Relaxed point defects in Li2InGaTe2Se2 (C2)

Each is one defect in a periodic cell, named by the atoms that it adds and removes. Nearby atoms may have rearranged, and its site needn't be the most stable one. Unless it was free, the lattice is the bulk crystal's, which may come from another functional.

Sb in place of one Te atom (Ga6In6Li12SbSe12Te11, charge +1), loosely relaxed in r2SCAN+rVV10:
48
Lattice="-8.7744 -5.8333 4.5028 -8.7744 5.8333 4.5028 -8.5416 0 -8.5307" pbc="T T T"
Se -12.81 -1.357 -6.229
In -8.69 -0.043 -4.302
Te -10.803 1.711 -4.17
Li -12.908 0.025 -4.122
Te -15.034 1.721 -4.1
Sb -15.473 -4.515 -3.363
Ga -15.144 -2.241 -2.169
Li -10.776 -2.48 -1.97
Se -8.47 -1.304 -2.039
Se -13.042 -1.201 -1.914
Ga -10.701 3.051 -1.949
Li -15.12 3.323 -1.889
Se -17.581 4.248 -1.885
Se -12.734 4.332 -1.931
Li -19.496 -2.376 -1.784
Se -17.209 -1.128 -1.83
Ga -19.651 3.011 -1.831
Te -15.086 -4.497 -0.455
In -4.379 0.149 0.147
Te -6.692 1.662 0.142
Te -10.973 -4.159 0.188
Li -8.694 -0.182 0.238
Li -12.89 5.6 0.216
In -13.013 0.223 0.299
Te -15.331 1.735 0.321
Te -10.675 1.678 0.268
Li -17.404 0 0.419
Te -19.529 1.667 0.382
In -21.777 0.073 0.484
Li -6.559 -2.416 2.207
Se -12.97 -1.439 2.322
Ga -6.551 3.17 2.272
Se -8.553 4.549 2.32
Ga -10.922 -2.749 2.37
Li -15.219 -2.596 2.416
Se -8.87 -1.439 2.443
Li -10.885 3.412 2.374
Se -17.483 -1.401 2.498
Ga -15.223 3.177 2.471
Se -13.223 4.546 2.463
Li -13.167 -0.194 4.532
In -8.83 0.245 4.457
Te -11.188 1.663 4.478
Li -9.114 5.561 4.531
Te -10.893 -4.088 4.605
In -17.436 0.13 4.626
Te -15.157 1.694 4.627
Se -13.316 -1.321 6.791

Sb in place of one Te atom (Ga6In6Li12SbSe12Te11, charge +3), loosely relaxed in r2SCAN+rVV10:
48
Lattice="-8.7744 -5.8333 4.5028 -8.7744 5.8333 4.5028 -8.5416 0 -8.5307" pbc="T T T"
Se -12.786 -1.411 -6.298
Li -13.112 -0.231 -4.082
In -17.213 0.249 -4.053
Te -11.023 1.501 -4.065
In -8.642 0.168 -3.971
Te -14.933 1.786 -3.967
Ga -11.009 3.17 -2.091
Se -12.948 4.606 -2.133
Li -10.95 -2.484 -1.865
Se -17.292 -1.28 -1.873
Se -8.595 -1.352 -1.816
Li -19.297 -2.848 -1.745
Se -13.214 -1.188 -1.719
Li -15.121 3.292 -1.658
Ga -19.487 3.143 -1.648
Se -17.44 4.431 -1.553
Ga -15.259 -2.235 -1.259
In -21.958 0.047 0.019
Li -13.058 5.675 0.128
In -4.155 0.188 0.161
Te -6.612 1.51 0.203
Te -10.807 1.935 0.222
Te -10.99 -4.224 0.25
Li -8.927 0.022 0.273
Te -15.087 -4.146 0.371
Li -17.669 -0.026 0.35
In -12.962 0.235 0.517
Te -19.759 1.705 0.456
Te -15.416 1.587 0.589
Li -6.592 -1.626 1.289
Ga -6.223 2.996 2.263
Li -11.079 3.534 2.324
Ga -10.767 -2.79 2.431
Se -17.59 -1.561 2.353
Se -8.826 -1.333 2.409
Se -12.791 -1.453 2.504
Ga -15.309 3.29 2.523
Se -13.327 4.602 2.46
Li -15.146 -2.53 2.619
In -17.537 0.08 4.304
Te -10.504 -4.375 4.521
Li -12.744 -0.116 4.604
Te -10.895 1.929 4.55
Li -9.287 4.686 4.559
Te -15.072 1.454 4.662
Se -12.955 -1.629 6.588
Se -16.909 -1.173 6.742
Sb -15.923 1.169 7.475

Sb in place of one Te atom (Ga6In6Li12SbSe12Te11, charge +2, atomic moments summing to 0.5 μB), loosely relaxed in r2SCAN+rVV10:
48
Lattice="-8.7744 -5.8333 4.5028 -8.7744 5.8333 4.5028 -8.5416 0 -8.5307" pbc="T T T"
Se -12.795 -1.336 -6.266
Li -13.029 -0.111 -4.074
In -8.65 0.131 -4.073
Te -10.946 1.614 -4.063
Te -14.955 1.791 -4.032
Se -8.566 -1.395 -1.967
Ga -10.84 3.159 -1.985
Se -12.829 4.512 -2.016
Li -10.893 -2.518 -1.932
Se -17.28 -1.258 -1.906
Li -19.324 -2.765 -1.783
Se -13.167 -1.23 -1.799
Li -15.1 3.357 -1.782
Ga -19.556 3.134 -1.688
Se -17.478 4.393 -1.644
Ga -15.238 -2.224 -1.337
In -4.351 0.136 0.091
Te -6.701 1.597 0.128
Li -13.01 5.745 0.141
Te -10.971 -4.163 0.245
Li -8.78 -0.151 0.202
In -21.891 -0.11 0.154
Te -10.686 1.8 0.246
Te -15.097 -4.152 0.279
Li -17.572 0.001 0.348
Te -15.363 1.648 0.346
In -12.969 0.252 0.422
Te -19.742 1.658 0.406
Li -6.572 -2.367 2.104
Ga -6.26 3.027 2.213
Li -11.096 3.493 2.279
Ga -10.836 -2.738 2.428
Se -17.524 -1.415 2.446
Se -8.852 -1.344 2.416
Ga -15.282 3.18 2.434
Se -13.332 4.592 2.37
Li -15.166 -2.508 2.534
Se -12.851 -1.387 2.457
In -17.411 0.247 4.417
In -8.724 0.287 4.443
Te -10.72 -4.323 4.517
Te -10.978 1.913 4.525
Li -9.418 4.899 4.546
Li -12.943 -0.037 4.566
Te -15.071 1.694 4.569
Se -12.993 -1.592 6.552
Se -16.911 -1.1 6.81
Sb -15.935 0.945 8.171

Sb in place of one Te atom (Ga16In16Li32SbSe32Te31, charge -1), relaxed in r2SCAN+rVV10:
128
Lattice="-8.5416 -11.6667 -8.5307 8.5416 -11.6667 8.5307 -8.8521 -11.6667 8.8473" pbc="T T T"
Se -8.732 -13.045 -6.325
In -4.264 -17.386 -4.256
Li -4.305 -11.767 -4.274
Te -6.552 -15.82 -4.232
Te -6.345 -9.965 -4.229
Te -10.679 -15.829 -4.144
Ga -2.135 -20.219 -2.123
Se -4.171 -18.88 -2.107
Ga -6.487 -14.388 -2.054
Se -4.459 -13.047 -2.076
Ga -2.138 -8.555 -2.133
Se -4.149 -7.195 -2.101
Li -6.488 -20.009 -2.048
Se -8.803 -18.873 -2
Se -8.511 -13.044 -2.031
Ga -10.824 -20.239 -1.948
Se -12.838 -18.87 -1.95
Te -2.07 -21.677 0.038
In -0.014 -17.409 0.036
Te -2.289 -15.818 0.041
Li -0.001 -11.779 0.007
Te -2.061 -9.999 0.038
Li -0.023 -0.162 -0.002
In -4.356 -23.215 0.08
Sb -15.486 -21.662 0.147
Te -6.649 -21.668 0.127
Li -4.344 -17.606 0.081
Te -6.409 -15.83 0.117
In -4.35 -11.565 0.076
Te -6.633 -9.996 0.11
Li -4.347 -5.941 0.087
Te -2.284 -4.166 0.056
In -13.205 -23.121 0.219
Te -10.778 -21.706 0.187
In -8.696 -17.396 0.154
Te -10.987 -15.836 0.208
Li -8.694 -11.778 0.156
Li -13.051 -17.64 0.264
Li 2.137 -14.184 2.135
Ga 2.138 -8.551 2.137
Ga -2.208 -26.048 2.224
Se -4.24 -24.705 2.235
Li -2.191 -20.006 2.216
Se 0.107 -18.864 2.188
Ga -2.221 -14.386 2.213
Se -4.243 -13.034 2.241
Se -0.188 -13.046 2.195
Li -2.211 -8.339 2.217
Se 0.114 -7.205 2.154
Li -6.553 -25.842 2.296
Ga -6.562 -20.216 2.29
Li -10.919 -20.021 2.34
Se -8.588 -18.874 2.315
Se -4.528 -18.884 2.267
Li -6.562 -14.179 2.3
Se -4.537 -7.213 2.269
Ga -10.925 -26.032 2.377
Li -15.224 -25.794 2.44
Se -12.906 -24.673 2.38
Se -8.87 -24.718 2.359
Se -13.236 -18.906 2.439
Se -8.88 -13.033 2.35
In -0.043 -23.209 4.349
Te 1.995 -15.839 4.313
Li 4.276 -11.777 4.27
In -0.082 -11.56 4.345
Te 2.209 -10 4.303
Li -0.071 -5.937 4.347
In -4.411 -29.07 4.427
Li -4.425 -23.445 4.428
Te -2.356 -21.676 4.394
Li -0.076 -17.605 4.353
In -4.42 -17.395 4.418
Te -2.14 -15.826 4.384
Li -4.43 -11.781 4.448
Te -2.361 -9.994 4.391
Te -10.827 -27.496 4.538
Te -6.698 -27.502 4.47
In -8.774 -23.223 4.501
Te -11.061 -21.667 4.547
Te -6.485 -21.659 4.461
Li -8.785 -17.614 4.507
Te -6.715 -15.852 4.465
Te -10.839 -15.827 4.546
Te -6.485 -9.981 4.479
Li 6.402 -14.183 6.403
Li 2.067 -19.999 6.47
Se -0.265 -18.875 6.543
Ga 2.065 -14.39 6.473
Se 0.042 -13.041 6.502
Se 4.085 -13.04 6.461
Li -6.64 -31.614 6.635
Ga -6.642 -26.064 6.645
Li -2.287 -25.842 6.564
Se -4.616 -24.713 6.619
Ga -2.288 -20.223 6.554
Li -6.633 -20.003 6.638
Se -4.31 -18.872 6.58
Ga -6.601 -14.382 6.621
Li -2.282 -14.175 6.57
Se -8.665 -13.087 6.634
Se -4.584 -13.062 6.616
Se -8.999 -30.5 6.686
Li -10.985 -25.838 6.711
Se -8.66 -24.704 6.661
Se -8.959 -18.879 6.7
Te 2.133 -15.83 8.647
Te -2.216 -21.661 8.729
In -0.157 -17.393 8.698
Te -2.436 -15.831 8.744
Li -0.174 -11.779 8.697
Te -6.573 -27.511 8.807
In -4.498 -23.23 8.773
Te -6.787 -21.665 8.816
Li -4.502 -17.604 8.772
In -8.841 -17.382 8.846
Te -6.559 -15.821 8.804
Ga -6.737 -31.987 10.842
Ga 1.983 -20.24 10.823
Se -0.04 -18.883 10.847
Ga -2.356 -26.056 10.906
Se -4.39 -24.713 10.927
Li -2.365 -20.006 10.911
Se -4.69 -18.873 10.965
In -0.218 -23.227 13.049
Li -0.232 -17.601 13.025
In -4.573 -29.082 13.089
Te -2.513 -21.666 13.084

Sb in place of one Te atom (Ga16In16Li32SbSe32Te31, atomic moments summing to 0.5 μB), relaxed in r2SCAN+rVV10:
128
Lattice="-8.5416 -11.6667 -8.5307 8.5416 -11.6667 8.5307 -8.8521 -11.6667 8.8473" pbc="T T T"
Se -8.707 -13.036 -6.335
In -4.269 -17.389 -4.259
Li -4.279 -11.77 -4.264
Te -6.328 -9.982 -4.25
Te -6.559 -15.839 -4.213
Te -10.673 -15.829 -4.145
Li -6.494 -20.002 -2.054
Se -4.167 -18.879 -2.105
Ga -6.48 -14.386 -2.051
Li -2.134 -14.161 -2.13
Se -4.459 -13.037 -2.076
Ga -2.133 -8.553 -2.128
Se -4.156 -7.207 -2.111
Ga -10.849 -20.242 -1.954
Se -8.828 -18.885 -1.987
Se -8.508 -13.045 -2.031
Se -12.88 -18.88 -1.943
Li -0.106 -0.23 -0.051
Te -2.024 -21.636 0.049
In -0.013 -17.37 0.043
Te -2.294 -15.806 0.049
Li 0.002 -11.775 0.006
Te -2.062 -9.998 0.039
Te -2.276 -4.16 0.042
In -4.331 -23.22 0.089
Te -6.625 -21.658 0.125
Sb -15.346 -21.527 0.118
Li -4.344 -17.602 0.08
Te -6.412 -15.832 0.115
In -4.351 -11.559 0.081
Te -6.631 -9.992 0.101
Li -4.342 -5.942 0.078
Te -10.825 -21.7 0.198
In -8.703 -17.395 0.161
Te -10.984 -15.829 0.201
Li -8.693 -11.773 0.153
In -13.18 -23.249 0.258
Li -13.047 -17.61 0.254
Li 2.141 -14.165 2.14
Ga -2.198 -26.056 2.213
Se -4.22 -24.704 2.24
Li -2.194 -19.98 2.237
Se 0.105 -18.835 2.193
Ga -2.216 -14.377 2.221
Se -4.241 -13.033 2.241
Se -0.187 -13.037 2.197
Li -2.205 -8.34 2.216
Se 0.116 -7.208 2.155
Li -6.551 -25.83 2.294
Ga -6.555 -20.215 2.298
Se -8.59 -18.887 2.31
Se -4.527 -18.875 2.264
Li -6.555 -14.178 2.294
Se -8.877 -13.04 2.341
Se -4.526 -7.203 2.27
Ga -10.905 -26.05 2.373
Se -12.925 -24.721 2.411
Se -8.876 -24.706 2.352
Li -10.918 -20.016 2.359
Se -13.238 -18.881 2.431
Li -15.238 -25.85 2.46
Te 1.997 -15.817 4.318
Te 2.209 -9.997 4.304
In -4.424 -29.056 4.428
Li -4.422 -23.437 4.43
In -0.074 -23.212 4.358
Te -2.362 -21.657 4.396
Li -0.069 -17.584 4.372
In -4.413 -17.397 4.421
Te -2.136 -15.822 4.385
Li -4.409 -11.793 4.443
In -0.081 -11.555 4.351
Te -6.471 -10.006 4.433
Te -2.363 -9.994 4.39
Li -0.078 -5.954 4.353
Te -10.838 -27.486 4.544
Te -6.706 -27.491 4.472
In -8.777 -23.222 4.504
Te -11.062 -21.661 4.549
Te -6.487 -21.661 4.463
Li -8.777 -17.623 4.5
Te -6.708 -15.857 4.454
Te -10.834 -15.84 4.531
Li -6.725 -31.52 6.42
Li 2.066 -20.007 6.458
Se -0.254 -18.871 6.541
Ga 2.079 -14.379 6.487
Se 0.052 -13.036 6.506
Se 4.108 -13.03 6.463
Ga -6.637 -26.049 6.645
Li -2.289 -25.836 6.561
Se -4.612 -24.704 6.618
Ga -2.28 -20.214 6.563
Li -6.63 -20.001 6.639
Se -4.305 -18.871 6.58
Ga -6.59 -14.411 6.614
Li -2.26 -14.178 6.57
Se -8.63 -13.064 6.622
Se -4.579 -13.075 6.616
Ga -10.981 -31.865 6.713
Se -9.01 -30.453 6.682
Se -8.661 -24.704 6.661
Se -8.957 -18.876 6.696
Te -2.211 -21.66 8.728
In -0.147 -17.39 8.695
Te -2.431 -15.833 8.738
Te 2.141 -15.826 8.653
Li -0.173 -11.766 8.694
Te -6.563 -27.492 8.811
In -4.503 -23.221 8.773
Te -6.786 -21.66 8.815
Li -4.496 -17.609 8.772
In -8.845 -17.393 8.848
Te -6.559 -15.83 8.8
Ga 1.994 -20.225 10.802
Se -0.03 -18.879 10.844
Ga -6.74 -31.907 10.919
Ga -2.362 -26.054 10.902
Se -4.385 -24.705 10.926
Li -2.359 -19.999 10.903
Ga -6.709 -20.218 10.985
Se -4.684 -18.871 10.964
In -0.226 -23.218 13.019
Li -0.245 -17.576 13.005
In -4.585 -29.068 13.104
Li -4.574 -23.437 13.115
Te -2.509 -21.654 13.084
Li -2.429 -25.85 15.232
